Relaxed surfaces of Sr3CaPt2 (C2/m)

Miller indices refer to the conventional cell with roughly a = 17.4 Å, b = 4.6 Å, c = 11.6 Å, beta = 115.6°. A slab's termination, or an adsorbate's site, needn't be the most stable one. Unless it was free, the lattice is the bulk crystal's, which may come from another functional.

A (10-1) slab (4 Ca, 8 Pt and 12 Sr atoms), relaxed in r2SCAN:
24
Lattice="4.5971 0 0 0 16.085 0 0 0 24.7835" pbc="T T F"
Ca 0 6.682 7.822
Sr 2.299 10.859 8.132
Sr 2.299 2.328 8.414
Sr 0 14.614 8.836
Pt 2.299 5.33 9.007
Pt 0 9.225 9.215
Pt 0 1.312 10.231
Pt 2.299 13.24 10.312
Sr 2.299 7.859 10.603
Sr 0 4.344 10.742
Sr 0 11.497 11.248
Ca 2.299 16.016 11.372
Ca 2.299 13.218 13.411
Sr 0 1.652 13.535
Sr 0 8.805 14.041
Sr 2.299 5.29 14.18
Pt 2.299 15.994 14.472
Pt 0 11.837 14.553
Pt 0 3.924 15.569
Pt 2.299 7.819 15.776
Sr 0 14.62 15.947
Sr 2.299 10.821 16.369
Sr 2.299 2.29 16.651
Ca 0 6.467 16.961

A (10-1) slab with H added as an adsorbate (8 Ca, 1 H, 16 Pt and 24 Sr atoms), relaxed in r2SCAN with the first 24 atoms held:
49
Lattice="9.1942 0 0 0 16.085 0 0 0 24.7835" pbc="T T F"
Ca 0 6.682 6.572
Ca 4.597 6.682 6.572
Sr 2.299 10.859 6.882
Sr 6.896 10.859 6.882
Sr 2.299 2.328 7.164
Sr 6.896 2.328 7.164
Sr 0 14.614 7.586
Sr 4.597 14.614 7.586
Pt 2.299 5.33 7.757
Pt 6.896 5.33 7.757
Pt 0 9.225 7.965
Pt 4.597 9.225 7.965
Pt 0 1.312 8.981
Pt 4.597 1.312 8.981
Pt 2.299 13.24 9.062
Pt 6.896 13.24 9.062
Sr 2.299 7.859 9.353
Sr 6.896 7.859 9.353
Sr 0 4.344 9.492
Sr 4.597 4.344 9.492
Sr 0 11.497 9.998
Sr 4.597 11.497 9.998
Ca 2.299 16.016 10.122
Ca 6.896 16.016 10.122
Ca 2.303 13.233 12.164
Ca 6.898 13.233 12.167
Sr 4.594 1.649 12.281
Sr 9.192 1.65 12.281
Sr 0.005 8.828 12.849
Sr 4.569 8.822 12.838
Sr 6.883 5.293 12.909
Sr 2.288 5.333 12.972
Pt 2.296 16 13.229
Pt 6.897 16.002 13.228
Pt 0.001 11.857 13.316
Pt 4.6 11.859 13.312
Pt 4.592 3.923 14.295
Pt 9.18 3.93 14.303
Pt 6.872 7.824 14.525
Pt 2.232 7.873 14.678
Sr 4.602 14.641 14.71
Sr 9.192 14.646 14.717
Sr 6.897 10.852 15.129
Sr 2.3 10.901 15.152
H 0.836 8.694 15.307
Sr 2.291 2.289 15.392
Sr 6.883 2.301 15.397
Ca 4.614 6.44 15.719
Ca 9.111 6.448 15.744

A (10-1) slab with H added as an adsorbate (8 Ca, 1 H, 16 Pt and 24 Sr atoms), relaxed in r2SCAN with the first 24 atoms held:
49
Lattice="9.1942 0 0 0 16.085 0 0 0 24.7835" pbc="T T F"
Ca 0 6.682 6.572
Ca 4.597 6.682 6.572
Sr 2.299 10.859 6.882
Sr 6.896 10.859 6.882
Sr 2.299 2.328 7.164
Sr 6.896 2.328 7.164
Sr 0 14.614 7.586
Sr 4.597 14.614 7.586
Pt 2.299 5.33 7.757
Pt 6.896 5.33 7.757
Pt 0 9.225 7.965
Pt 4.597 9.225 7.965
Pt 0 1.312 8.981
Pt 4.597 1.312 8.981
Pt 2.299 13.24 9.062
Pt 6.896 13.24 9.062
Sr 2.299 7.859 9.353
Sr 6.896 7.859 9.353
Sr 0 4.344 9.492
Sr 4.597 4.344 9.492
Sr 0 11.497 9.998
Sr 4.597 11.497 9.998
Ca 2.299 16.016 10.122
Ca 6.896 16.016 10.122
Ca 2.247 13.205 12.183
Ca 6.948 13.205 12.183
Sr 0 1.65 12.278
Sr 4.597 1.667 12.29
Sr 4.597 8.809 12.796
Sr 2.299 5.323 12.931
Sr 6.896 5.323 12.931
Sr 0 8.893 12.855
Pt 2.295 16.004 13.227
Pt 6.899 16.004 13.227
Pt 4.597 11.847 13.279
Pt 0 11.873 13.522
Pt 0 3.939 14.284
Pt 4.597 3.953 14.314
Pt 2.301 7.837 14.552
Pt 6.894 7.837 14.552
Sr 4.597 14.637 14.684
Sr 0 14.671 14.765
Sr 2.387 10.831 15.183
Sr 6.807 10.831 15.183
H 0 11.943 15.246
Sr 2.291 2.315 15.395
Sr 6.903 2.315 15.395
Ca 0 6.446 15.711
Ca 4.597 6.488 15.737

A (10-1) slab with H added as an adsorbate (8 Ca, 1 H, 16 Pt and 24 Sr atoms), relaxed in r2SCAN with the first 24 atoms held:
49
Lattice="9.1942 0 0 0 16.085 0 0 0 24.7835" pbc="T T F"
Ca 0 6.682 6.572
Ca 4.597 6.682 6.572
Sr 2.299 10.859 6.882
Sr 6.896 10.859 6.882
Sr 2.299 2.328 7.164
Sr 6.896 2.328 7.164
Sr 0 14.614 7.586
Sr 4.597 14.614 7.586
Pt 2.299 5.33 7.757
Pt 6.896 5.33 7.757
Pt 0 9.225 7.965
Pt 4.597 9.225 7.965
Pt 0 1.312 8.981
Pt 4.597 1.312 8.981
Pt 2.299 13.24 9.062
Pt 6.896 13.24 9.062
Sr 2.299 7.859 9.353
Sr 6.896 7.859 9.353
Sr 0 4.344 9.492
Sr 4.597 4.344 9.492
Sr 0 11.497 9.998
Sr 4.597 11.497 9.998
Ca 2.299 16.016 10.122
Ca 6.896 16.016 10.122
Sr 0 1.659 12.212
Ca 2.271 13.212 12.178
Ca 6.923 13.212 12.178
Sr 4.597 1.696 12.338
Sr 0 8.796 12.822
Sr 4.597 8.809 12.816
Sr 2.374 5.256 12.987
Sr 6.82 5.256 12.987
Pt 2.299 16 13.193
Pt 6.895 16 13.193
Pt 0 11.832 13.334
Pt 4.597 11.847 13.318
Pt 0 3.95 14.233
Pt 4.597 3.853 14.5
Pt 2.308 7.808 14.555
Pt 6.886 7.808 14.555
Sr 4.597 14.617 14.693
Sr 0 14.745 14.776
Sr 2.295 10.833 15.134
Sr 6.899 10.833 15.134
Sr 2.1 2.16 15.443
Sr 7.094 2.16 15.443
Ca 0 6.465 15.72
Ca 4.597 6.463 15.764
H 0 0.831 16.118

A (10-1) slab with H added as an adsorbate (8 Ca, 1 H, 16 Pt and 24 Sr atoms), relaxed in r2SCAN with the first 24 atoms held:
49
Lattice="9.1942 0 0 0 16.085 0 0 0 24.7835" pbc="T T F"
Ca 0 6.682 6.572
Ca 4.597 6.682 6.572
Sr 2.299 10.859 6.882
Sr 6.896 10.859 6.882
Sr 2.299 2.328 7.164
Sr 6.896 2.328 7.164
Sr 0 14.614 7.586
Sr 4.597 14.614 7.586
Pt 2.299 5.33 7.757
Pt 6.896 5.33 7.757
Pt 0 9.225 7.965
Pt 4.597 9.225 7.965
Pt 0 1.312 8.981
Pt 4.597 1.312 8.981
Pt 2.299 13.24 9.062
Pt 6.896 13.24 9.062
Sr 2.299 7.859 9.353
Sr 6.896 7.859 9.353
Sr 0 4.344 9.492
Sr 4.597 4.344 9.492
Sr 0 11.497 9.998
Sr 4.597 11.497 9.998
Ca 2.299 16.016 10.122
Ca 6.896 16.016 10.122
Ca 2.298 13.236 12.161
Ca 6.895 13.223 12.167
Sr 4.598 1.644 12.284
Sr 9.192 1.644 12.284
Sr 0.043 8.815 12.823
Sr 4.552 8.816 12.824
Sr 6.895 5.271 12.889
Sr 2.298 5.296 13.001
Pt 2.298 15.998 13.23
Pt 6.895 15.998 13.234
Pt -0.001 11.847 13.311
Pt 4.597 11.847 13.312
Pt 4.617 3.902 14.31
Pt 9.173 3.902 14.31
Pt 6.895 7.819 14.468
Pt 2.297 7.767 14.661
Sr 4.6 14.63 14.711
Sr 9.191 14.63 14.711
Sr 6.896 10.821 15.123
Sr 2.298 10.864 15.132
Sr 2.298 2.272 15.4
Sr 6.895 2.277 15.414
H 2.298 6.268 15.533
Ca 4.694 6.427 15.719
Ca 9.096 6.427 15.719

A (10-1) slab with O added as an adsorbate (8 Ca, 1 O, 16 Pt and 24 Sr atoms), relaxed in r2SCAN with the first 24 atoms held:
49
Lattice="9.1942 0 0 0 16.085 0 0 0 24.7835" pbc="T T F"
Ca 0 6.682 6.572
Ca 4.597 6.682 6.572
Sr 2.299 10.859 6.882
Sr 6.896 10.859 6.882
Sr 2.299 2.328 7.164
Sr 6.896 2.328 7.164
Sr 0 14.614 7.586
Sr 4.597 14.614 7.586
Pt 2.299 5.33 7.757
Pt 6.896 5.33 7.757
Pt 0 9.225 7.965
Pt 4.597 9.225 7.965
Pt 0 1.312 8.981
Pt 4.597 1.312 8.981
Pt 2.299 13.24 9.062
Pt 6.896 13.24 9.062
Sr 2.299 7.859 9.353
Sr 6.896 7.859 9.353
Sr 0 4.344 9.492
Sr 4.597 4.344 9.492
Sr 0 11.497 9.998
Sr 4.597 11.497 9.998
Ca 2.299 16.016 10.122
Ca 6.896 16.016 10.122
Ca 2.249 13.191 12.181
Ca 6.945 13.191 12.181
Sr 0 1.636 12.274
Sr 4.597 1.715 12.377
Sr 0 8.764 12.788
Sr 4.597 8.803 12.787
Sr 2.417 5.233 13.004
Sr 6.777 5.233 13.004
Pt 2.339 15.958 13.121
Pt 6.855 15.958 13.121
Pt 0 11.777 13.315
Pt 4.597 11.837 13.307
Pt 0 4.045 14.181
Pt 2.315 7.806 14.533
Pt 6.879 7.806 14.533
Pt 4.597 3.854 14.57
Sr 4.597 14.589 14.665
Sr 0 14.832 14.865
Sr 2.296 10.807 15.126
Sr 6.898 10.807 15.126
Sr 1.934 2.062 15.515
Sr 7.26 2.062 15.515
Ca 0 6.507 15.699
O 0 0.856 15.806
Ca 4.597 6.504 15.766

A (10-1) slab with O added as an adsorbate (8 Ca, 1 O, 16 Pt and 24 Sr atoms), relaxed in r2SCAN with the first 24 atoms held:
49
Lattice="9.1942 0 0 0 16.085 0 0 0 24.7835" pbc="T T F"
Ca 0 6.682 6.572
Ca 4.597 6.682 6.572
Sr 2.299 10.859 6.882
Sr 6.896 10.859 6.882
Sr 2.299 2.328 7.164
Sr 6.896 2.328 7.164
Sr 0 14.614 7.586
Sr 4.597 14.614 7.586
Pt 2.299 5.33 7.757
Pt 6.896 5.33 7.757
Pt 0 9.225 7.965
Pt 4.597 9.225 7.965
Pt 0 1.312 8.981
Pt 4.597 1.312 8.981
Pt 2.299 13.24 9.062
Pt 6.896 13.24 9.062
Sr 2.299 7.859 9.353
Sr 6.896 7.859 9.353
Sr 0 4.344 9.492
Sr 4.597 4.344 9.492
Sr 0 11.497 9.998
Sr 4.597 11.497 9.998
Ca 2.299 16.016 10.122
Ca 6.896 16.016 10.122
Ca 6.896 13.273 12.176
Sr 4.635 1.645 12.296
Sr 9.157 1.645 12.296
Ca 2.299 13.206 12.388
Sr 0.03 8.713 12.804
Sr 4.567 8.713 12.804
Sr 6.896 5.25 12.93
Sr 2.299 5.277 12.966
Pt 2.299 0.059 13.133
Pt 4.724 11.701 13.174
Pt 9.068 11.701 13.174
Pt 6.896 15.97 13.261
Pt 4.612 3.901 14.334
Pt 9.179 3.901 14.334
Pt 6.896 7.762 14.53
Pt 2.299 7.793 14.591
O 2.299 13.359 14.741
Sr 0.221 14.498 14.759
Sr 4.376 14.498 14.759
Sr 6.896 10.735 15.108
Sr 2.299 11.039 15.064
Sr 6.896 2.243 15.436
Sr 2.299 2.341 15.434
Ca 4.606 6.422 15.743
Ca 9.185 6.422 15.743

A (10-1) slab with O added as an adsorbate (8 Ca, 1 O, 16 Pt and 24 Sr atoms), relaxed in r2SCAN with the first 24 atoms held:
49
Lattice="9.1942 0 0 0 16.085 0 0 0 24.7835" pbc="T T F"
Ca 0 6.682 6.572
Ca 4.597 6.682 6.572
Sr 2.299 10.859 6.882
Sr 6.896 10.859 6.882
Sr 2.299 2.328 7.164
Sr 6.896 2.328 7.164
Sr 0 14.614 7.586
Sr 4.597 14.614 7.586
Pt 2.299 5.33 7.757
Pt 6.896 5.33 7.757
Pt 0 9.225 7.965
Pt 4.597 9.225 7.965
Pt 0 1.312 8.981
Pt 4.597 1.312 8.981
Pt 2.299 13.24 9.062
Pt 6.896 13.24 9.062
Sr 2.299 7.859 9.353
Sr 6.896 7.859 9.353
Sr 0 4.344 9.492
Sr 4.597 4.344 9.492
Sr 0 11.497 9.998
Sr 4.597 11.497 9.998
Ca 2.299 16.016 10.122
Ca 6.896 16.016 10.122
Ca 2.275 13.181 12.166
Ca 6.92 13.181 12.166
Sr 4.597 1.728 12.326
Sr 0 1.605 12.479
Sr 0 8.814 12.801
Sr 4.597 8.851 12.805
Sr 2.398 5.317 12.968
Sr 6.797 5.317 12.968
Pt 2.395 15.934 13.102
Pt 6.799 15.934 13.102
Pt 0 11.814 13.314
Pt 4.597 11.853 13.333
Pt 0 4.163 14.215
Pt 4.597 3.905 14.473
Pt 2.32 7.856 14.547
Pt 6.875 7.856 14.547
Sr 4.597 14.599 14.697
Sr 0 14.811 14.756
O 0 1.022 15.199
Sr 2.285 10.848 15.155
Sr 6.91 10.848 15.155
Sr 2.013 2.162 15.429
Sr 7.181 2.162 15.429
Ca 0 6.579 15.718
Ca 4.597 6.518 15.756

A (10-1) slab (8 Ca, 16 Pt and 24 Sr atoms), relaxed in r2SCAN with the first 24 atoms held:
48
Lattice="9.1942 0 0 0 16.085 0 0 0 24.7835" pbc="T T F"
Ca 0 6.682 6.572
Ca 4.597 6.682 6.572
Sr 2.299 10.859 6.882
Sr 6.896 10.859 6.882
Sr 2.299 2.328 7.164
Sr 6.896 2.328 7.164
Sr 0 14.614 7.586
Sr 4.597 14.614 7.586
Pt 2.299 5.33 7.757
Pt 6.896 5.33 7.757
Pt 0 9.225 7.965
Pt 4.597 9.225 7.965
Pt 0 1.312 8.981
Pt 4.597 1.312 8.981
Pt 2.299 13.24 9.062
Pt 6.896 13.24 9.062
Sr 2.299 7.859 9.353
Sr 6.896 7.859 9.353
Sr 0 4.344 9.492
Sr 4.597 4.344 9.492
Sr 0 11.497 9.998
Sr 4.597 11.497 9.998
Ca 2.299 16.016 10.122
Ca 6.896 16.016 10.122
Ca 2.298 13.222 12.167
Ca 6.896 13.222 12.167
Sr 4.597 1.647 12.286
Sr 0 1.652 12.292
Sr 0 8.813 12.801
Sr 4.597 8.812 12.799
Sr 2.296 5.295 12.926
Sr 6.898 5.295 12.926
Pt 2.299 15.998 13.228
Pt 6.896 15.998 13.228
Pt 0 11.843 13.309
Pt 4.597 11.844 13.308
Pt 0 3.931 14.316
Pt 4.597 3.932 14.304
Pt 2.299 7.823 14.526
Pt 6.896 7.823 14.526
Sr 0 14.623 14.709
Sr 4.597 14.626 14.708
Sr 2.301 10.831 15.127
Sr 6.894 10.831 15.127
Sr 2.305 2.296 15.403
Sr 6.889 2.296 15.403
Ca 0 6.474 15.71
Ca 4.597 6.469 15.706

A (10-1) slab with CO added as an adsorbate (1 C, 8 Ca, 1 O, 16 Pt and 24 Sr atoms), relaxed in r2SCAN with the first 24 atoms held:
50
Lattice="9.1942 0 0 0 16.085 0 0 0 24.7835" pbc="T T F"
Ca 0 6.682 6.572
Ca 4.597 6.682 6.572
Sr 2.299 10.859 6.882
Sr 6.896 10.859 6.882
Sr 2.299 2.328 7.164
Sr 6.896 2.328 7.164
Sr 0 14.614 7.586
Sr 4.597 14.614 7.586
Pt 2.299 5.33 7.757
Pt 6.896 5.33 7.757
Pt 0 9.225 7.965
Pt 4.597 9.225 7.965
Pt 0 1.312 8.981
Pt 4.597 1.312 8.981
Pt 2.299 13.24 9.062
Pt 6.896 13.24 9.062
Sr 2.299 7.859 9.353
Sr 6.896 7.859 9.353
Sr 0 4.344 9.492
Sr 4.597 4.344 9.492
Sr 0 11.497 9.998
Sr 4.597 11.497 9.998
Ca 2.299 16.016 10.122
Ca 6.896 16.016 10.122
Ca 2.291 13.226 12.166
Ca 6.896 13.234 12.158
Sr 4.597 1.657 12.284
Sr 9.193 1.652 12.287
Sr 4.567 8.835 12.822
Sr 2.29 5.284 12.906
Sr 9.136 8.808 12.864
Sr 6.911 5.287 13.004
Pt 2.297 16.003 13.229
Pt 6.892 16 13.224
Pt 4.59 11.854 13.317
Pt 9.186 11.852 13.324
Pt 0.014 3.9 14.336
Pt 4.587 3.913 14.322
Pt 2.28 7.843 14.511
Sr 4.59 14.641 14.702
Sr 9.193 14.639 14.705
Pt 6.851 7.827 14.772
Sr 2.291 10.86 15.137
Sr 6.876 10.94 15.158
Sr 6.89 2.249 15.402
Sr 2.304 2.281 15.421
Ca 0.151 6.398 15.821
Ca 4.456 6.43 15.785
C 6.805 7.169 16.64
O 7.733 7.024 17.413

A (10-1) slab with CO added as an adsorbate (1 C, 8 Ca, 1 O, 16 Pt and 24 Sr atoms), relaxed in r2SCAN with the first 24 atoms held:
50
Lattice="9.1942 0 0 0 16.085 0 0 0 24.7835" pbc="T T F"
Ca 0 6.682 6.572
Ca 4.597 6.682 6.572
Sr 2.299 10.859 6.882
Sr 6.896 10.859 6.882
Sr 2.299 2.328 7.164
Sr 6.896 2.328 7.164
Sr 0 14.614 7.586
Sr 4.597 14.614 7.586
Pt 2.299 5.33 7.757
Pt 6.896 5.33 7.757
Pt 0 9.225 7.965
Pt 4.597 9.225 7.965
Pt 0 1.312 8.981
Pt 4.597 1.312 8.981
Pt 2.299 13.24 9.062
Pt 6.896 13.24 9.062
Sr 2.299 7.859 9.353
Sr 6.896 7.859 9.353
Sr 0 4.344 9.492
Sr 4.597 4.344 9.492
Sr 0 11.497 9.998
Sr 4.597 11.497 9.998
Ca 2.299 16.016 10.122
Ca 6.896 16.016 10.122
Ca 2.295 13.229 12.168
Ca 6.89 13.23 12.169
Sr 0.006 1.653 12.279
Sr 4.598 1.651 12.284
Sr 4.6 8.826 12.849
Sr 9.168 8.843 12.812
Sr 6.898 5.282 12.903
Sr 2.325 5.333 12.989
Pt 2.298 15.997 13.225
Pt 6.897 16.004 13.232
Pt 4.6 11.853 13.329
Pt 9.178 11.862 13.315
Pt 0.009 3.928 14.3
Pt 4.611 3.903 14.32
Pt 6.912 7.827 14.511
Pt 2.303 7.906 14.745
Sr 4.598 14.645 14.715
Sr 9.19 14.642 14.71
Sr 6.904 10.868 15.144
Sr 2.279 10.932 15.189
Sr 2.299 2.269 15.39
Sr 6.914 2.302 15.413
Ca 9.112 6.428 15.734
Ca 4.753 6.396 15.809
C 2.985 8.425 16.509
O 3.626 7.817 17.342

A (10-1) slab with C added as an adsorbate (1 C, 8 Ca, 16 Pt and 24 Sr atoms), relaxed in r2SCAN with the first 24 atoms held:
49
Lattice="9.1942 0 0 0 16.085 0 0 0 24.7835" pbc="T T F"
Ca 0 6.682 6.572
Ca 4.597 6.682 6.572
Sr 2.299 10.859 6.882
Sr 6.896 10.859 6.882
Sr 2.299 2.328 7.164
Sr 6.896 2.328 7.164
Sr 0 14.614 7.586
Sr 4.597 14.614 7.586
Pt 2.299 5.33 7.757
Pt 6.896 5.33 7.757
Pt 0 9.225 7.965
Pt 4.597 9.225 7.965
Pt 0 1.312 8.981
Pt 4.597 1.312 8.981
Pt 2.299 13.24 9.062
Pt 6.896 13.24 9.062
Sr 2.299 7.859 9.353
Sr 6.896 7.859 9.353
Sr 0 4.344 9.492
Sr 4.597 4.344 9.492
Sr 0 11.497 9.998
Sr 4.597 11.497 9.998
Ca 2.299 16.016 10.122
Ca 6.896 16.016 10.122
Ca 2.334 13.222 12.167
Ca 6.86 13.222 12.167
Sr 0 1.626 12.272
Sr 4.597 1.684 12.291
Sr 0 8.892 12.636
Sr 4.597 8.809 13.024
Sr 2.238 5.374 13.07
Sr 6.957 5.374 13.07
Pt 2.322 15.993 13.225
Pt 6.872 15.993 13.225
Pt 0 11.885 13.269
Pt 4.597 11.803 13.373
Pt 0 3.79 14.34
Pt 4.597 3.997 14.332
Sr 4.597 14.61 14.737
Sr 0 14.669 14.691
Pt 1.823 7.885 14.912
Pt 7.371 7.885 14.912
Sr 2.183 10.895 15.176
Sr 7.011 10.895 15.176
C 0 8.397 15.281
Sr 2.348 2.241 15.414
Sr 6.846 2.241 15.414
Ca 4.597 6.414 15.873
Ca 0 5.935 16.114

A (10-1) slab with C added as an adsorbate (1 C, 8 Ca, 16 Pt and 24 Sr atoms), relaxed in r2SCAN with the first 24 atoms held:
49
Lattice="9.1942 0 0 0 16.085 0 0 0 24.7835" pbc="T T F"
Ca 0 6.682 6.572
Ca 4.597 6.682 6.572
Sr 2.299 10.859 6.882
Sr 6.896 10.859 6.882
Sr 2.299 2.328 7.164
Sr 6.896 2.328 7.164
Sr 0 14.614 7.586
Sr 4.597 14.614 7.586
Pt 2.299 5.33 7.757
Pt 6.896 5.33 7.757
Pt 0 9.225 7.965
Pt 4.597 9.225 7.965
Pt 0 1.312 8.981
Pt 4.597 1.312 8.981
Pt 2.299 13.24 9.062
Pt 6.896 13.24 9.062
Sr 2.299 7.859 9.353
Sr 6.896 7.859 9.353
Sr 0 4.344 9.492
Sr 4.597 4.344 9.492
Sr 0 11.497 9.998
Sr 4.597 11.497 9.998
Ca 2.299 16.016 10.122
Ca 6.896 16.016 10.122
Ca 2.268 13.234 12.173
Ca 6.875 13.227 12.18
Sr 4.628 1.615 12.262
Sr 0.021 1.686 12.337
Sr 2.391 5.251 12.719
Sr 4.445 8.809 12.862
Sr 9.071 8.801 12.901
Sr 6.986 5.347 13.03
Pt 2.29 16.02 13.246
Pt 4.541 11.842 13.33
Pt 9.152 11.838 13.339
Pt 6.921 16.018 13.265
Pt 4.657 3.914 14.207
Pt 6.639 7.886 14.612
Pt 0.276 4.343 14.697
Sr 0 14.632 14.737
Sr 4.578 14.646 14.724
Pt 1.98 7.487 14.773
Sr 2.22 10.865 15.16
Sr 6.806 10.898 15.17
C 1.556 5.668 15.282
Sr 2.404 2.335 15.415
Sr 6.904 2.308 15.42
Ca 4.38 6.3 15.765
Ca 8.633 6.803 16.158

A (10-1) slab with CH3 added as an adsorbate (1 C, 8 Ca, 3 H, 16 Pt and 24 Sr atoms), relaxed in r2SCAN with the first 24 atoms held:
52
Lattice="9.1942 0 0 0 16.085 0 0 0 24.7835" pbc="T T F"
Ca 0 6.682 6.572
Ca 4.597 6.682 6.572
Sr 2.299 10.859 6.882
Sr 6.896 10.859 6.882
Sr 2.299 2.328 7.164
Sr 6.896 2.328 7.164
Sr 0 14.614 7.586
Sr 4.597 14.614 7.586
Pt 2.299 5.33 7.757
Pt 6.896 5.33 7.757
Pt 0 9.225 7.965
Pt 4.597 9.225 7.965
Pt 0 1.312 8.981
Pt 4.597 1.312 8.981
Pt 2.299 13.24 9.062
Pt 6.896 13.24 9.062
Sr 2.299 7.859 9.353
Sr 6.896 7.859 9.353
Sr 0 4.344 9.492
Sr 4.597 4.344 9.492
Sr 0 11.497 9.998
Sr 4.597 11.497 9.998
Ca 2.299 16.016 10.122
Ca 6.896 16.016 10.122
Sr 0 1.666 12.197
Ca 2.266 13.212 12.184
Ca 6.928 13.212 12.184
Sr 4.597 1.694 12.35
Sr 0 8.797 12.832
Sr 4.597 8.806 12.822
Sr 2.383 5.251 13.002
Sr 6.811 5.251 13.002
Pt 2.29 16.001 13.192
Pt 6.904 16.001 13.192
Pt 0 11.838 13.348
Pt 4.597 11.843 13.315
Pt 0 3.949 14.226
Pt 4.597 3.837 14.525
Pt 2.309 7.81 14.566
Pt 6.885 7.81 14.566
Sr 4.597 14.617 14.68
Sr 0 14.772 14.799
Sr 2.298 10.841 15.141
Sr 6.896 10.841 15.141
Sr 2.071 2.135 15.454
Sr 7.123 2.135 15.454
Ca 0 6.465 15.724
Ca 4.597 6.464 15.775
C 0 0.7 16.837
H 0.863 0.138 17.245
H 8.331 0.138 17.245
H 0 1.629 17.443

A (10-1) slab with CH3 added as an adsorbate (1 C, 8 Ca, 3 H, 16 Pt and 24 Sr atoms), relaxed in r2SCAN with the first 24 atoms held:
52
Lattice="9.1942 0 0 0 16.085 0 0 0 24.7835" pbc="T T F"
Ca 0 6.682 6.572
Ca 4.597 6.682 6.572
Sr 2.299 10.859 6.882
Sr 6.896 10.859 6.882
Sr 2.299 2.328 7.164
Sr 6.896 2.328 7.164
Sr 0 14.614 7.586
Sr 4.597 14.614 7.586
Pt 2.299 5.33 7.757
Pt 6.896 5.33 7.757
Pt 0 9.225 7.965
Pt 4.597 9.225 7.965
Pt 0 1.312 8.981
Pt 4.597 1.312 8.981
Pt 2.299 13.24 9.062
Pt 6.896 13.24 9.062
Sr 2.299 7.859 9.353
Sr 6.896 7.859 9.353
Sr 0 4.344 9.492
Sr 4.597 4.344 9.492
Sr 0 11.497 9.998
Sr 4.597 11.497 9.998
Ca 2.299 16.016 10.122
Ca 6.896 16.016 10.122
Ca 2.299 13.233 12.092
Ca 6.896 13.278 12.204
Sr 4.627 1.612 12.321
Sr 9.165 1.612 12.321
Sr 0.035 8.807 12.831
Sr 4.562 8.807 12.831
Sr 6.896 5.295 12.922
Sr 2.299 5.319 12.957
Pt 2.299 16.003 13.199
Pt 4.6 11.842 13.268
Pt 9.191 11.842 13.268
Pt 6.896 15.961 13.319
Pt 4.609 3.926 14.309
Pt 9.182 3.926 14.309
Pt 6.896 7.819 14.531
Pt 2.299 7.855 14.604
Sr 0.176 14.526 14.807
Sr 4.421 14.526 14.807
Sr 6.896 10.81 15.113
Sr 2.299 11.041 15.146
Sr 6.896 2.272 15.42
Sr 2.299 2.369 15.424
Ca 4.605 6.459 15.726
Ca 9.187 6.459 15.726
C 2.298 13.502 16.51
H 2.298 14.568 16.809
H 1.433 13.088 17.064
H 3.163 13.087 17.065
